Relaxed surfaces of Ti6CO2 (P-31m)

Miller indices refer to the conventional cell with roughly a = 5.2 Å, c = 4.8 Å. A slab's termination, or an adsorbate's site, needn't be the most stable one. Unless it was free, the lattice is the bulk crystal's, which may come from another functional.

A (21-31) slab (14 C, 28 O and 84 Ti atoms), relaxed in r2SCAN:
126
Lattice="10.1738 0 0 -3.4304 13.683 0 0 0 25.8952" pbc="T T F"
O 3.438 0.573 7.52
O 1.752 7.438 7.501
Ti 1.329 9.349 7.64
Ti 2.998 2.486 7.684
Ti 2.606 5.695 7.794
Ti 0.806 12.47 7.761
Ti 0.425 4.035 8.139
Ti -1.25 10.602 8.094
O 7.024 9.821 8.409
Ti -1.678 13.598 8.412
O 8.623 3.458 8.515
Ti 0.14 6.835 8.49
Ti 6.196 11.615 8.506
C 6.388 13.505 8.545
Ti 7.904 5.275 8.793
Ti 9.404 1.682 8.934
C 2.354 3.952 8.886
C 0.652 10.769 8.885
Ti 7.71 8.046 8.967
O 4.364 11.319 9.051
O 6.048 4.581 9.179
Ti 5.226 6.417 9.208
Ti 4.052 13.395 9.233
Ti 6.8 2.639 9.396
Ti 5.104 9.321 9.389
Ti 4.316 0.868 9.597
Ti 2.57 7.794 9.616
Ti 2.536 10.814 9.773
Ti 4.212 3.878 9.868
Ti 0.029 9.167 10.141
Ti 1.728 2.354 10.172
Ti -0.239 12.013 10.333
O 2.327 0.272 10.365
C 6.254 0.96 10.439
Ti 1.563 5.217 10.415
O 0.703 7.172 10.414
C 4.449 7.802 10.517
Ti 7.522 10.366 10.634
Ti 9.234 3.679 10.715
Ti -3.121 13.349 10.76
O -0.179 1.711 10.865
O -1.853 8.417 10.882
Ti -1.143 6.465 11.105
Ti 4.898 11.612 11.191
Ti 6.611 4.84 11.276
Ti 8.069 1.061 11.527
Ti 6.36 7.769 11.452
Ti 2.249 13.046 11.717
Ti 4.016 6.175 11.783
O 2.988 11.082 11.84
O 4.706 4.182 11.919
Ti 5.424 2.19 12.013
Ti 3.695 9.112 11.963
C 6.799 11.727 12.052
Ti 2.987 0.665 12.323
C 8.479 4.838 12.287
Ti 1.414 7.469 12.312
O 2.127 5.502 12.428
O 0.295 12.383 12.361
Ti 1.099 10.435 12.481
Ti 2.816 3.509 12.558
Ti 0.379 1.979 12.816
Ti -1.433 8.853 12.841
Ti 0.25 4.807 13.054
Ti -1.561 11.682 13.079
Ti 6.176 10.152 13.337
Ti 7.893 3.226 13.414
O 8.697 1.278 13.534
O 6.864 8.158 13.467
Ti 7.578 6.191 13.584
C 0.512 8.823 13.608
Ti 6.004 12.996 13.572
C 2.192 1.934 13.843
Ti 5.296 4.548 13.932
Ti 3.568 11.47 13.883
O 4.285 9.478 13.976
O 6.004 2.578 14.055
Ti 4.976 7.485 14.113
Ti 6.742 0.614 14.178
Ti 2.631 5.891 14.443
Ti 0.923 12.599 14.369
Ti 2.38 8.821 14.619
Ti 4.093 2.048 14.704
Ti -0.04 7.195 14.79
O 0.67 5.244 15.014
O -1.003 11.95 15.03
Ti 1.938 0.312 15.135
Ti -0.243 9.982 15.18
Ti 1.47 3.294 15.261
C 4.542 5.858 15.378
O 8.288 6.488 15.481
Ti 7.428 8.443 15.48
C 2.737 12.7 15.456
O 6.664 13.388 15.531
Ti 9.23 1.647 15.563
Ti 7.264 11.306 15.723
Ti 8.962 4.493 15.754
Ti 4.779 9.782 16.028
Ti 6.455 2.847 16.122
Ti 6.421 5.866 16.279
Ti 4.676 12.792 16.298
Ti 3.888 4.34 16.506
Ti 2.192 11.021 16.499
Ti 4.94 0.265 16.663
Ti 3.765 7.243 16.688
O 2.943 9.079 16.716
O 4.627 2.342 16.845
Ti 1.282 5.614 16.929
C 8.339 2.891 17.01
C 6.637 9.708 17.009
Ti -0.413 11.978 16.961
Ti 1.087 8.386 17.102
C 2.604 0.155 17.35
Ti 2.795 2.046 17.389
Ti -1.323 6.826 17.406
O 0.368 10.203 17.38
Ti 0.496 0.063 17.483
O 1.968 3.839 17.486
Ti 0.068 3.058 17.801
Ti -1.607 9.625 17.756
Ti 8.185 1.19 18.134
Ti 6.385 7.965 18.101
Ti 5.993 11.175 18.211
Ti 7.662 4.311 18.255
O 7.239 6.222 18.394
O 5.553 13.088 18.376

A (10-11) slab (8 C, 16 O and 48 Ti atoms), relaxed in r2SCAN:
72
Lattice="7.0532 0 0 3.2423 9.6434 0 0 0 28.3128" pbc="T T F"
Ti 6.974 1.847 7.542
Ti 2.658 2.203 8.107
Ti 5.016 3.868 8.628
O 2.967 4.142 8.599
Ti 3.076 8.686 8.59
O 8.114 8.786 8.78
Ti 6.05 8.84 8.925
C 4.655 7.306 9.014
Ti 7.949 4.039 9.074
C 6.464 2.601 9.294
Ti 5.027 1.071 9.476
Ti 3.118 5.94 9.598
O 2.931 1.115 9.764
O 8.107 5.995 9.775
Ti 0.842 1.24 10.044
Ti 6.046 6.11 10.07
Ti 3.098 3.099 10.612
Ti 8.266 7.908 10.623
Ti 4.083 8.104 11.11
Ti 5.998 3.311 11.183
Ti 3.146 0.32 11.679
Ti 8.297 5.13 11.747
O 1.049 0.392 11.955
O 6.204 5.236 11.975
Ti 5.999 0.504 12.226
Ti 4.115 5.353 12.215
C 2.691 3.846 12.514
C 7.798 8.667 12.529
Ti 1.257 2.347 12.808
Ti 6.382 7.156 12.799
O 4.289 7.276 13.048
O 6.21 2.438 13.065
Ti 4.112 2.549 13.335
Ti 9.256 7.383 13.324
Ti 6.393 4.37 13.893
Ti 4.475 9.209 13.893
Ti 2.209 4.582 14.42
Ti 7.345 9.421 14.42
Ti 6.384 1.598 14.977
Ti 4.482 6.408 14.989
O 4.285 1.71 15.248
O 2.396 6.515 15.265
Ti 2.185 1.801 15.505
Ti 7.356 6.635 15.513
C 0.751 0.302 15.798
C 5.939 5.124 15.784
Ti 4.496 3.644 16.087
Ti 9.623 8.438 16.098
O 7.534 8.555 16.337
O 2.393 3.755 16.358
Ti 7.35 3.827 16.634
Ti 5.441 8.661 16.566
Ti 4.497 0.837 17.13
Ti 2.602 5.687 17.203
Ti 7.397 1.048 17.701
Ti 5.471 5.883 17.69
Ti 7.692 7.681 18.243
Ti 2.6 2.907 18.269
O 7.564 3.032 18.548
O 5.631 7.796 18.538
Ti 3.566 7.851 18.715
Ti 5.469 3.077 18.836
C 4.031 1.546 19.019
Ti 2.547 0.109 19.239
C 9.082 6.484 19.298
Ti 7.687 4.951 19.387
O 5.623 5.005 19.533
O 0.475 0.006 19.713
Ti 5.479 0.279 19.685
Ti 3.609 5.105 19.723
Ti 0.784 1.945 20.206
Ti 3.521 2.3 20.771
